Relaxed structures from a DFT study of In on Si's site at the Si core of the basal 30° Shockley partial in SiC (P63mc)

They can include metastable forms and reference structures, such as a clean host or a free molecule. Learned potentials proposed many of the starting structures, and made any amorphous part.

The defect in the dipole's cell (C448InSi447, charge -1), relaxed in r2SCAN:
896
Lattice="19.1785 -20.1684 -0.681 18.2296 20.1684 0.7312 0 0 12.3107" pbc="T T T"
C 20.683 -0.314 0.016
Si 11.868 0.266 0.048
Si 17.142 0.312 0.033
Si 20.806 -2.202 0.137
C 15.391 -0.329 0.089
C 17.276 -17.955 0.188
Si 20.837 -17.332 0.194
C 20.889 -15.441 0.248
C 20.891 -5.357 0.245
Si 19.101 -4.73 0.231
C 19.041 -2.836 0.162
C 24.407 -2.833 0.192
Si 15.489 -2.218 0.195
Si 26.186 -2.146 0.21
C 15.556 -15.432 0.281
Si 19.114 -14.808 0.258
C 19.142 -12.913 0.29
C 24.502 -12.927 0.314
Si 15.585 -12.287 0.323
Si 20.925 -12.29 0.291
C 15.593 -10.401 0.325
C 20.931 -10.399 0.303
Si 17.369 -9.771 0.302
Si 22.713 -9.764 0.324
C 17.361 -7.878 0.285
C 22.703 -7.866 0.319
Si 15.582 -7.259 0.299
Si 20.916 -7.246 0.285
C 15.561 -5.374 0.273
Si 13.781 -4.754 0.313
Si 24.46 -4.71 0.282
C 13.739 -2.861 0.277
Si 10.249 -2.317 0.338
C 13.808 -12.899 0.363
C 10.257 -10.383 0.428
C 26.287 -10.406 0.385
Si 12.037 -9.771 0.376
C 12.033 -7.888 0.357
Si 10.252 -7.283 0.418
Si 26.283 -7.212 0.393
C 10.249 -5.411 0.422
C 26.275 -5.306 0.36
Si 28.07 -9.769 0.451
C 28.065 -7.86 0.478
Si 8.479 -4.783 0.497
C 8.486 -2.905 0.536
C 31.677 -5.359 0.599
Si 29.895 -4.715 0.559
C 29.949 -2.84 0.638
Si 8.667 0.249 0.592
C 3.221 -2.844 0.666
Si 4.999 -2.22 0.651
Si 31.753 -2.185 0.701
C 5.076 -0.326 0.749
Si 3.328 0.313 0.777
Si 35.432 0.321 0.834
C 31.919 -0.294 0.874
Si 30.159 0.333 0.91
C 3.428 2.203 0.873
Si 7.051 2.788 0.938
C 8.848 2.115 0.99
C 30.212 2.239 1.023
Si 33.742 2.846 0.955
C 7.09 4.685 0.996
Si 5.303 5.339 0.964
Si 7.111 7.861 1.041
Si 28.482 2.97 1.147
Si 10.698 5.297 1.123
Si 32.018 5.376 1.065
C 10.69 7.211 1.125
C 28.501 4.846 1.185
Si 26.715 5.426 1.242
C 26.71 7.307 1.234
Si 12.472 7.853 1.207
Si 28.49 7.911 1.174
C 12.465 9.752 1.217
Si 24.926 10.402 1.229
C 24.928 12.284 1.224
Si 12.474 12.92 1.249
C 24.987 2.259 1.316
C 12.497 4.684 1.26
C 23.176 4.758 1.325
Si 16.077 5.35 1.33
Si 21.402 5.374 1.345
C 16.052 7.246 1.285
C 21.381 7.268 1.311
Si 17.828 7.876 1.306
Si 23.151 7.902 1.286
C 17.818 9.766 1.294
C 23.148 9.782 1.268
Si 14.249 10.389 1.263
Si 19.597 10.4 1.294
C 14.255 12.288 1.283
C 19.604 12.293 1.301
Si 17.828 12.916 1.309
Si 23.158 12.91 1.271
C 17.854 14.805 1.34
C 23.174 14.793 1.301
Si 16.082 15.439 1.339
Si 21.41 15.432 1.337
Si 25.049 0.352 1.44
C 14.339 2.19 1.424
C 19.701 2.216 1.433
Si 12.524 2.787 1.355
Si 17.916 2.837 1.43
Si 23.221 2.865 1.373
C 17.863 4.727 1.361
C 16.138 17.334 1.399
Si 17.925 17.965 1.416
C 23.306 -0.297 1.537
Si 19.797 0.32 1.541
C 18.014 19.86 1.493
C 18.049 -0.322 1.579
Si 14.45 0.299 1.602
C 19.935 -17.958 1.719
Si 18.169 -17.328 1.736
C 16.388 -2.846 1.735
C 21.714 -2.827 1.7
Si 18.145 -2.21 1.689
Si 23.486 -2.183 1.689
C 12.66 -0.35 1.696
C 18.218 -15.438 1.791
Si 16.447 -14.804 1.821
Si 21.793 -14.814 1.796
C 21.819 -12.916 1.828
Si 18.252 -12.289 1.833
C 18.26 -10.401 1.84
Si 20.038 -9.768 1.839
C 14.695 -7.877 1.847
C 20.029 -7.873 1.827
Si 18.247 -7.252 1.818
C 18.222 -5.365 1.783
C 23.572 -5.348 1.825
Si 16.439 -4.738 1.794
Si 21.776 -4.721 1.778
C 27.186 -2.74 1.824
Si 12.827 -2.233 1.809
C 16.473 -12.911 1.853
Si 12.928 -12.268 1.914
Si 23.606 -12.294 1.851
C 12.931 -10.39 1.906
C 23.609 -10.398 1.87
Si 14.704 -9.768 1.866
Si 25.393 -9.761 1.915
C 25.386 -7.851 1.922
Si 12.913 -7.264 1.884
Si 23.594 -7.236 1.864
C 12.893 -5.377 1.868
Si 11.113 -4.757 1.944
Si 27.182 -4.661 1.908
Si 9.364 -9.771 1.976
C 9.361 -7.894 1.963
Si 7.589 -7.274 2.023
Si 28.962 -7.23 2.037
C 7.598 -5.398 2.046
C 11.066 -2.83 1.952
C 28.968 -5.335 2.058
Si 5.838 -4.749 2.106
Si 7.665 -2.258 2.118
Si 29.02 -2.155 2.139
Si 32.585 -4.724 2.16
C 5.877 -2.855 2.164
C 32.648 -2.832 2.228
Si 2.349 -2.208 2.216
C 7.828 -0.366 2.196
Si 34.441 -2.2 2.267
C 2.425 -0.313 2.293
Si 0.672 0.32 2.316
Si 6.027 0.288 2.277
C 29.175 -0.267 2.418
C 34.555 -0.306 2.369
Si 32.804 0.332 2.399
C 6.127 2.175 2.445
Si 4.345 2.821 2.429
C 32.859 2.224 2.494
C 4.396 4.713 2.487
Si 9.781 2.728 2.62
Si 31.1 2.863 2.553
C 9.791 4.646 2.626
C 31.133 4.757 2.612
Si 8.001 5.31 2.56
C 8.008 7.221 2.586
C 27.595 2.381 2.692
Si 29.38 5.441 2.693
C 29.384 7.316 2.707
Si 9.792 7.85 2.654
C 9.786 9.753 2.681
Si 11.569 10.391 2.747
Si 25.837 2.926 2.818
C 25.822 4.801 2.8
Si 13.395 5.33 2.801
Si 24.052 5.401 2.846
C 13.375 7.231 2.762
C 24.041 7.288 2.822
Si 15.154 7.866 2.812
Si 20.493 7.885 2.848
Si 25.818 7.907 2.778
C 15.144 9.758 2.808
C 20.485 9.772 2.831
C 25.814 9.782 2.76
Si 16.926 10.394 2.83
Si 22.262 10.404 2.812
C 11.569 12.296 2.773
C 16.933 12.29 2.843
C 22.267 12.293 2.813
Si 15.154 12.915 2.831
Si 20.495 12.916 2.84
C 11.606 2.136 2.898
C 22.351 2.231 2.937
C 15.189 4.714 2.869
C 20.524 4.737 2.897
Si 18.745 5.361 2.893
C 18.72 7.256 2.852
C 15.182 14.805 2.863
C 20.518 14.803 2.871
Si 18.75 15.437 2.888
C 18.798 17.331 2.945
C 25.938 -0.282 2.974
Si 27.592 0.556 3.041
C 17.034 2.207 2.978
Si 15.238 2.825 2.952
Si 20.575 2.847 2.957
C 15.398 -0.334 3.134
C 20.685 -0.312 3.103
Si 17.144 0.311 3.092
Si 22.432 0.333 3.054
C 19.042 -2.834 3.243
Si 20.808 -2.199 3.219
C 17.278 -17.955 3.268
Si 20.839 -17.332 3.269
C 20.89 -15.441 3.325
Si 19.115 -14.808 3.335
C 15.561 -5.374 3.348
C 20.891 -5.356 3.325
Si 19.101 -4.729 3.311
C 13.739 -2.866 3.334
C 24.423 -2.803 3.267
Si 15.488 -2.221 3.261
Si 26.203 -2.135 3.277
Si 11.79 0.256 3.296
C 15.559 -15.43 3.361
C 13.81 -12.899 3.441
C 19.142 -12.912 3.367
C 24.499 -12.924 3.392
Si 15.587 -12.286 3.4
Si 20.926 -12.289 3.368
C 15.594 -10.401 3.399
C 20.932 -10.399 3.381
Si 17.369 -9.771 3.379
Si 22.713 -9.764 3.403
C 12.033 -7.889 3.434
C 17.361 -7.878 3.362
C 22.703 -7.866 3.4
Si 15.582 -7.259 3.377
Si 20.916 -7.245 3.365
C 26.276 -5.304 3.441
Si 13.782 -4.757 3.385
Si 24.469 -4.698 3.359
C 10.256 -10.383 3.507
C 26.287 -10.406 3.464
Si 12.037 -9.771 3.452
Si 28.069 -9.77 3.531
Si 10.252 -7.285 3.486
Si 26.282 -7.212 3.473
C 10.247 -5.413 3.493
C 28.064 -7.862 3.558
Si 8.476 -4.789 3.585
Si 29.893 -4.7 3.621
C 8.474 -2.915 3.647
Si 10.228 -2.315 3.599
C 31.673 -5.353 3.674
C 3.223 -2.843 3.737
C 29.941 -2.805 3.68
Si 5.001 -2.22 3.72
Si 31.757 -2.191 3.764
C 5.086 -0.326 3.792
Si 3.333 0.313 3.834
Si 8.594 0.264 3.842
C 31.892 -0.296 3.908
Si 35.436 0.322 3.917
C 3.431 2.203 3.947
Si 30.148 0.343 3.97
Si 7.037 2.803 4.023
Si 33.745 2.848 4.035
Si 5.3 5.343 4.043
C 8.812 2.139 4.086
C 30.207 2.244 4.094
C 7.082 4.695 4.076
Si 32.022 5.376 4.144
Si 7.111 7.86 4.119
C 10.217 -0.506 4.161
Si 28.482 2.973 4.211
C 28.495 4.834 4.24
Si 10.699 5.297 4.198
C 10.69 7.211 4.201
C 12.502 4.689 4.331
Si 26.713 5.421 4.318
C 26.71 7.302 4.31
Si 12.473 7.853 4.285
Si 28.49 7.912 4.253
C 12.465 9.752 4.295
C 23.149 9.779 4.345
Si 14.248 10.39 4.34
Si 24.926 10.402 4.306
C 24.929 12.284 4.301
Si 12.471 12.923 4.326
Si 23.159 12.91 4.346
C 24.996 2.255 4.396
Si 12.536 2.797 4.427
C 17.861 4.726 4.439
C 23.182 4.755 4.402
Si 16.075 5.349 4.408
Si 21.405 5.373 4.423
C 16.051 7.245 4.363
C 21.384 7.266 4.389
Si 17.827 7.876 4.384
Si 23.155 7.897 4.364
C 17.817 9.765 4.372
Si 19.597 10.399 4.372
C 14.254 12.29 4.36
C 19.604 12.293 4.379
Si 17.828 12.915 4.387
C 17.855 14.804 4.418
C 23.175 14.794 4.374
Si 16.083 15.438 4.417
Si 21.411 15.432 4.413
Si 25.073 0.353 4.521
C 14.355 2.192 4.497
C 19.697 2.216 4.511
Si 17.912 2.836 4.508
Si 23.223 2.864 4.453
C 16.14 17.332 4.479
Si 17.927 17.965 4.496
C 23.337 -0.296 4.611
Si 19.788 0.32 4.621
C 18.016 19.86 4.577
C 18.032 -0.319 4.66
Si 14.534 0.298 4.665
C 19.94 -17.958 4.796
Si 18.173 -17.327 4.814
C 16.378 -2.842 4.813
C 21.725 -2.823 4.777
Si 18.138 -2.208 4.768
Si 23.498 -2.18 4.772
C 12.845 -0.366 4.752
C 18.221 -15.437 4.869
Si 16.45 -14.802 4.899
Si 21.79 -14.811 4.875
C 16.474 -12.908 4.931
C 21.818 -12.914 4.906
Si 18.253 -12.288 4.911
Si 23.606 -12.294 4.93
C 18.26 -10.4 4.918
C 23.609 -10.398 4.949
Si 14.707 -9.775 4.944
Si 20.038 -9.767 4.917
C 14.705 -7.891 4.925
C 20.027 -7.872 4.905
Si 18.245 -7.252 4.896
Si 23.596 -7.23 4.942
C 12.927 -5.417 4.945
C 18.219 -5.364 4.861
C 23.578 -5.336 4.902
Si 16.434 -4.736 4.873
Si 21.78 -4.717 4.856
C 27.205 -2.722 4.898
Si 12.872 -2.26 4.883
Si 12.926 -12.272 4.99
C 12.929 -10.392 4.983
Si 25.393 -9.76 4.993
C 9.364 -7.886 5.041
C 25.385 -7.85 5.001
Si 12.93 -7.284 4.961
Si 11.153 -4.836 5.019
Si 27.189 -4.653 4.984
C 11.166 -3.007 5.021
Si 9.365 -9.766 5.053
Si 7.587 -7.276 5.102
Si 28.964 -7.224 5.112
C 7.59 -5.403 5.126
C 28.974 -5.322 5.129
Si 5.828 -4.755 5.184
Si 32.582 -4.722 5.237
C 5.844 -2.868 5.244
Si 7.602 -2.25 5.2
Si 29.055 -2.159 5.218
C 32.638 -2.827 5.302
Si 2.358 -2.208 5.293
Si 34.435 -2.2 5.342
C 7.615 -0.356 5.296
C 2.447 -0.312 5.369
C 34.532 -0.305 5.438
Si 0.685 0.319 5.392
Si 5.93 0.304 5.369
Si 27.641 0.55 5.413
C 29.284 -0.293 5.514
Si 32.772 0.331 5.471
C 6.102 2.189 5.525
Si 4.335 2.832 5.51
C 32.852 2.223 5.567
Si 31.095 2.863 5.636
C 4.389 4.721 5.566
Si 8.002 5.311 5.637
Si 9.8 2.741 5.688
C 9.796 4.653 5.703
C 31.13 4.755 5.687
C 8.008 7.221 5.663
Si 9.793 7.849 5.732
C 27.623 2.371 5.773
Si 29.373 5.423 5.77
C 13.373 7.228 5.84
C 29.38 7.302 5.78
C 9.787 9.752 5.759
C 25.816 9.782 5.837
Si 11.569 10.392 5.824
C 10.243 -0.514 5.9
Si 25.854 2.916 5.905
C 25.829 4.792 5.878
Si 13.393 5.326 5.882
Si 24.057 5.396 5.925
C 18.72 7.256 5.929
C 24.044 7.284 5.9
Si 15.153 7.865 5.89
Si 20.494 7.885 5.925
Si 25.82 7.905 5.856
C 15.143 9.758 5.886
C 20.486 9.772 5.909
Si 16.925 10.394 5.908
Si 22.263 10.404 5.888
C 11.569 12.298 5.851
C 16.932 12.291 5.921
C 22.269 12.294 5.889
Si 15.152 12.916 5.909
Si 20.496 12.916 5.918
C 15.18 14.807 5.94
C 20.52 14.803 5.948
C 11.637 2.155 5.957
C 22.353 2.231 6.011
Si 15.234 2.824 6.033
Si 20.576 2.847 6.033
C 15.187 4.713 5.95
C 20.526 4.737 5.973
Si 18.746 5.361 5.969
Si 18.752 15.437 5.966
C 18.804 17.331 6.023
C 26.058 -0.244 6.07
Si 22.444 0.335 6.129
C 17.031 2.207 6.06
C 15.389 -0.329 6.245
C 20.693 -0.31 6.172
Si 11.867 0.266 6.203
Si 17.139 0.312 6.19
C 17.277 -17.954 6.341
Si 20.837 -17.331 6.35
C 19.045 -2.833 6.317
C 24.446 -2.786 6.344
Si 20.812 -2.197 6.294
C 15.558 -15.43 6.435
C 20.89 -15.441 6.404
Si 19.115 -14.808 6.414
C 19.142 -12.912 6.445
Si 20.926 -12.289 6.447
C 17.361 -7.878 6.441
Si 20.917 -7.243 6.442
C 15.56 -5.374 6.428
C 20.892 -5.354 6.402
Si 19.102 -4.728 6.387
Si 24.478 -4.687 6.437
C 13.739 -2.861 6.433
Si 15.488 -2.218 6.351
Si 26.239 -2.113 6.366
C 13.809 -12.899 6.517
C 24.502 -12.927 6.47
Si 15.586 -12.287 6.479
C 15.593 -10.401 6.48
C 20.932 -10.398 6.459
C 26.287 -10.405 6.541
Si 12.036 -9.772 6.531
Si 17.369 -9.771 6.458
Si 22.713 -9.763 6.48
C 12.033 -7.889 6.512
C 22.703 -7.863 6.475
Si 15.582 -7.259 6.455
Si 26.284 -7.21 6.549
C 26.281 -5.3 6.516
Si 13.78 -4.754 6.468
Si 10.249 -2.317 6.493
C 10.256 -10.383 6.582
Si 28.07 -9.768 6.607
C 28.065 -7.859 6.632
Si 10.252 -7.283 6.573
C 10.249 -5.411 6.578
Si 8.479 -4.783 6.652
Si 29.894 -4.701 6.702
C 8.486 -2.905 6.691
Si 8.667 0.249 6.748
C 31.674 -5.353 6.752
C 3.222 -2.844 6.822
C 29.941 -2.809 6.765
Si 4.999 -2.22 6.806
Si 31.754 -2.186 6.848
C 5.077 -0.326 6.905
Si 3.329 0.313 6.933
C 31.88 -0.293 6.996
Si 35.435 0.323 6.985
C 3.428 2.204 7.029
Si 30.119 0.349 7.061
C 8.848 2.115 7.145
Si 7.051 2.788 7.094
Si 33.743 2.849 7.11
Si 5.303 5.339 7.12
C 30.21 2.243 7.176
C 7.09 4.685 7.152
Si 32.021 5.376 7.221
Si 7.112 7.861 7.197
Si 28.476 2.934 7.298
C 28.493 4.813 7.316
Si 10.698 5.297 7.279
C 10.69 7.211 7.281
Si 28.489 7.911 7.326
C 12.496 4.684 7.415
Si 26.716 5.414 7.399
C 16.052 7.246 7.44
C 26.711 7.298 7.388
Si 12.472 7.853 7.362
Si 23.155 7.897 7.441
C 12.465 9.752 7.372
C 17.818 9.766 7.449
C 23.149 9.778 7.422
Si 14.248 10.39 7.418
Si 19.597 10.399 7.449
Si 24.926 10.401 7.384
C 14.254 12.29 7.438
C 24.928 12.283 7.379
Si 12.472 12.923 7.404
Si 23.158 12.91 7.426
C 24.996 2.261 7.47
Si 12.523 2.787 7.511
Si 23.225 2.864 7.528
C 17.863 4.727 7.516
C 23.181 4.755 7.48
Si 16.077 5.35 7.485
Si 21.405 5.373 7.5
C 21.383 7.266 7.466
Si 17.828 7.876 7.461
C 19.604 12.293 7.456
Si 17.828 12.916 7.464
C 17.855 14.805 7.495
C 23.174 14.793 7.457
Si 16.083 15.439 7.493
Si 21.41 15.432 7.493
Si 25.12 0.367 7.588
C 14.338 2.191 7.58
C 19.701 2.217 7.587
Si 17.916 2.838 7.585
C 16.139 17.333 7.552
Si 17.927 17.965 7.57
C 18.016 19.86 7.645
C 18.049 -0.321 7.732
C 23.357 -0.286 7.669
Si 19.797 0.321 7.693
Si 18.145 -2.209 7.844
Si 23.506 -2.17 7.847
Si 14.449 0.299 7.758
C 19.935 -17.958 7.874
Si 18.169 -17.328 7.891
C 18.218 -15.438 7.947
C 18.222 -5.364 7.937
Si 16.439 -4.738 7.949
Si 21.782 -4.714 7.932
C 16.388 -2.845 7.889
C 21.729 -2.818 7.851
C 12.659 -0.35 7.851
Si 16.447 -14.805 7.977
Si 21.793 -14.814 7.952
C 16.472 -12.911 8.009
C 21.82 -12.916 7.983
Si 18.252 -12.289 7.989
Si 23.607 -12.293 8.006
C 18.26 -10.401 7.995
C 23.61 -10.397 8.025
Si 14.703 -9.769 8.022
Si 20.038 -9.768 7.994
C 14.694 -7.878 8.003
C 20.028 -7.873 7.981
Si 12.913 -7.264 8.039
Si 18.246 -7.252 7.973
Si 23.596 -7.229 8.017
C 12.893 -5.377 8.023
C 23.58 -5.335 7.975
C 27.201 -2.731 7.981
Si 12.826 -2.233 7.964
Si 12.926 -12.27 8.066
C 12.93 -10.392 8.061
Si 9.364 -9.772 8.13
Si 25.393 -9.759 8.07
C 9.362 -7.895 8.118
C 25.387 -7.848 8.077
Si 11.113 -4.757 8.1
Si 27.189 -4.654 8.064
C 11.065 -2.83 8.107
Si 7.589 -7.275 8.178
Si 28.964 -7.226 8.189
C 7.598 -5.398 8.201
C 28.973 -5.328 8.205
Si 5.838 -4.749 8.261
Si 32.584 -4.723 8.314
C 5.877 -2.855 8.319
Si 7.665 -2.258 8.273
Si 29.034 -2.151 8.296
C 32.645 -2.83 8.376
Si 2.349 -2.208 8.371
Si 34.439 -2.199 8.417
C 7.828 -0.366 8.351
C 2.424 -0.313 8.448
Si 6.027 0.288 8.433
C 34.551 -0.305 8.507
Si 0.671 0.32 8.47
Si 32.797 0.333 8.532
C 29.201 -0.275 8.556
C 6.127 2.175 8.6
C 32.857 2.226 8.641
Si 4.345 2.821 8.585
C 4.396 4.713 8.643
Si 31.096 2.863 8.714
Si 8.001 5.31 8.715
C 8.008 7.221 8.741
C 27.595 2.389 8.837
Si 9.781 2.728 8.776
C 9.791 4.646 8.782
C 31.131 4.757 8.763
Si 29.375 5.433 8.836
Si 9.792 7.85 8.809
C 9.787 9.754 8.836
C 13.375 7.231 8.917
C 29.382 7.311 8.85
Si 25.818 7.905 8.933
C 25.814 9.781 8.914
Si 11.569 10.392 8.902
C 11.57 12.297 8.928
Si 25.842 2.923 8.982
C 15.189 4.714 9.024
C 25.822 4.8 8.959
Si 13.395 5.33 8.956
Si 18.745 5.361 9.047
Si 24.053 5.4 9.004
C 18.72 7.256 9.007
C 24.041 7.287 8.978
Si 15.154 7.866 8.967
Si 20.493 7.885 9.003
C 15.144 9.758 8.963
C 20.485 9.772 8.986
Si 16.926 10.395 8.985
Si 22.262 10.404 8.965
C 16.933 12.291 8.998
C 22.267 12.293 8.967
Si 15.153 12.915 8.987
Si 20.495 12.916 8.995
C 15.182 14.806 9.017
C 20.517 14.803 9.026
Si 18.749 15.437 9.043
C 25.956 -0.279 9.135
C 11.606 2.136 9.053
C 17.034 2.207 9.133
C 22.355 2.232 9.089
Si 15.238 2.825 9.107
Si 20.577 2.847 9.111
C 20.525 4.737 9.05
C 18.797 17.331 9.101
C 20.69 -0.311 9.243
Si 17.144 0.311 9.246
Si 22.443 0.334 9.193
Si 27.629 0.559 9.173
C 15.398 -0.333 9.289
C 17.275 -17.955 9.421
Si 20.838 -17.332 9.425
C 19.044 -2.834 9.395
C 24.43 -2.798 9.424
Si 15.488 -2.221 9.415
Si 20.811 -2.198 9.37
Si 26.215 -2.128 9.443
C 15.555 -15.432 9.515
C 20.89 -15.441 9.481
Si 19.114 -14.809 9.491
C 19.142 -12.913 9.523
C 24.5 -12.924 9.547
Si 20.925 -12.29 9.524
C 20.931 -10.399 9.536
Si 17.369 -9.771 9.534
C 17.361 -7.879 9.517
C 22.703 -7.866 9.55
Si 15.582 -7.26 9.532
Si 20.917 -7.245 9.518
C 15.561 -5.374 9.503
C 20.892 -5.355 9.477
Si 13.782 -4.757 9.54
Si 19.102 -4.728 9.465
Si 24.472 -4.694 9.516
C 13.739 -2.866 9.489
Si 11.79 0.256 9.452
C 13.807 -12.899 9.595
Si 15.584 -12.287 9.555
C 15.593 -10.401 9.555
C 26.287 -10.405 9.618
Si 12.037 -9.772 9.607
Si 22.713 -9.764 9.557
C 12.033 -7.889 9.589
Si 10.252 -7.285 9.641
Si 26.284 -7.209 9.628
C 10.247 -5.413 9.648
C 26.279 -5.301 9.595
C 10.257 -10.384 9.66
Si 28.07 -9.768 9.685
C 28.066 -7.858 9.711
Si 8.476 -4.789 9.741
C 31.678 -5.357 9.829
Si 29.898 -4.707 9.772
C 8.474 -2.915 9.802
C 29.953 -2.825 9.823
Si 10.228 -2.315 9.754
C 3.222 -2.843 9.893
Si 5 -2.22 9.875
Si 31.761 -2.184 9.917
C 5.085 -0.326 9.947
C 31.925 -0.292 10.039
Si 3.332 0.313 9.989
Si 8.594 0.264 9.997
Si 30.17 0.333 10.115
Si 35.429 0.322 10.068
C 3.43 2.203 10.103
C 8.812 2.139 10.242
C 30.204 2.243 10.249
Si 7.037 2.804 10.179
Si 33.741 2.846 10.189
C 7.082 4.695 10.231
Si 5.3 5.344 10.198
C 10.217 -0.506 10.317
Si 32.016 5.375 10.299
Si 7.111 7.861 10.274
Si 28.474 2.985 10.371
C 28.5 4.855 10.38
Si 10.7 5.298 10.353
C 10.69 7.211 10.356
Si 12.473 7.853 10.44
Si 28.489 7.908 10.404
C 12.502 4.689 10.486
Si 26.712 5.426 10.477
C 16.051 7.245 10.518
C 21.381 7.267 10.544
C 26.708 7.307 10.465
Si 17.827 7.876 10.539
Si 23.152 7.902 10.518
C 12.465 9.752 10.45
C 17.818 9.766 10.527
C 23.148 9.782 10.499
Si 14.249 10.389 10.496
Si 19.597 10.4 10.527
Si 24.926 10.402 10.46
C 14.255 12.288 10.516
C 19.604 12.293 10.534
C 24.929 12.285 10.455
Si 12.474 12.921 10.482
Si 17.828 12.916 10.542
Si 23.159 12.91 10.501
C 23.174 14.794 10.529
C 24.996 2.25 10.559
Si 12.537 2.797 10.582
Si 23.226 2.863 10.61
C 17.862 4.726 10.594
C 23.178 4.757 10.558
Si 16.075 5.348 10.563
Si 21.404 5.373 10.577
C 17.854 14.805 10.573
Si 16.081 15.44 10.572
Si 21.41 15.432 10.568
C 16.136 17.334 10.633
C 23.306 -0.301 10.749
Si 25.047 0.337 10.688
C 14.355 2.192 10.652
C 19.699 2.216 10.664
Si 17.914 2.835 10.663
Si 17.924 17.965 10.65
C 18.011 19.86 10.729
C 18.034 -0.32 10.811
Si 14.535 0.298 10.82
Si 19.792 0.319 10.77
C 21.718 -2.827 10.929
Si 18.139 -2.209 10.921
Si 23.491 -2.185 10.928
C 12.845 -0.365 10.908
C 19.938 -17.959 10.951
Si 18.17 -17.329 10.969
C 18.218 -15.438 11.024
Si 21.79 -14.811 11.03
C 18.219 -5.364 11.015
C 23.574 -5.347 11.05
Si 16.434 -4.736 11.027
Si 21.778 -4.721 11.01
C 16.378 -2.842 10.967
Si 12.872 -2.26 11.038
Si 16.447 -14.805 11.054
C 16.472 -12.91 11.086
C 21.818 -12.914 11.061
Si 12.924 -12.271 11.146
Si 18.251 -12.289 11.066
Si 23.606 -12.294 11.084
C 12.93 -10.391 11.139
C 18.259 -10.401 11.073
C 23.609 -10.398 11.103
Si 14.707 -9.775 11.099
Si 20.038 -9.768 11.071
Si 25.393 -9.76 11.148
C 14.705 -7.891 11.08
C 20.028 -7.873 11.058
Si 12.93 -7.284 11.117
Si 18.245 -7.252 11.05
Si 23.594 -7.235 11.093
C 12.927 -5.416 11.101
Si 27.189 -4.648 11.143
C 27.21 -2.718 11.064
Si 9.366 -9.768 11.208
C 9.364 -7.887 11.196
C 25.386 -7.852 11.154
Si 11.153 -4.836 11.174
C 11.166 -3.007 11.177
Si 7.588 -7.276 11.257
Si 28.964 -7.224 11.268
C 7.59 -5.403 11.281
C 28.976 -5.323 11.286
Si 5.828 -4.755 11.339
Si 32.58 -4.721 11.393
C 5.844 -2.868 11.399
Si 7.602 -2.25 11.355
Si 2.356 -2.208 11.449
Si 29.105 -2.185 11.381
C 32.635 -2.825 11.46
Si 34.433 -2.199 11.499
C 7.615 -0.357 11.452
C 2.444 -0.312 11.524
Si 0.681 0.318 11.547
Si 5.93 0.304 11.524
C 34.536 -0.305 11.595
Si 32.775 0.327 11.626
C 29.544 -0.419 11.659
In 27.661 0.489 11.726
C 6.102 2.189 11.68
C 32.851 2.221 11.722
Si 4.334 2.832 11.665
C 4.389 4.721 11.721
Si 9.8 2.741 11.843
Si 31.091 2.859 11.789
C 31.127 4.754 11.844
Si 8.003 5.311 11.792
C 8.008 7.221 11.819
C 27.611 2.582 11.945
C 9.797 4.653 11.858
Si 29.37 5.427 11.924
C 29.38 7.307 11.936
Si 9.793 7.849 11.887
C 9.787 9.753 11.913
C 25.805 4.829 12.035
Si 13.393 5.326 12.037
C 13.373 7.228 11.996
Si 15.154 7.865 12.045
Si 25.817 7.908 12.011
C 15.144 9.757 12.041
C 25.815 9.785 11.992
Si 11.569 10.392 11.98
Si 22.262 10.405 12.043
C 11.57 12.297 12.006
C 22.268 12.295 12.045
C 10.244 -0.514 12.056
C 11.637 2.155 12.112
Si 25.845 2.954 12.063
C 15.188 4.713 12.105
C 20.524 4.737 12.129
Si 18.745 5.361 12.124
Si 24.045 5.414 12.081
C 18.72 7.256 12.084
C 24.035 7.298 12.056
Si 20.493 7.885 12.08
C 20.486 9.772 12.064
Si 16.925 10.394 12.063
C 16.932 12.291 12.076
Si 15.153 12.916 12.064
Si 20.496 12.917 12.073
C 15.179 14.808 12.096
C 20.519 14.804 12.103
Si 18.751 15.438 12.121
C 17.032 2.207 12.215
C 22.349 2.229 12.167
Si 15.235 2.823 12.188
Si 20.575 2.847 12.188
C 18.802 17.332 12.178
C 25.817 -0.354 12.262
Si 22.431 0.331 12.281
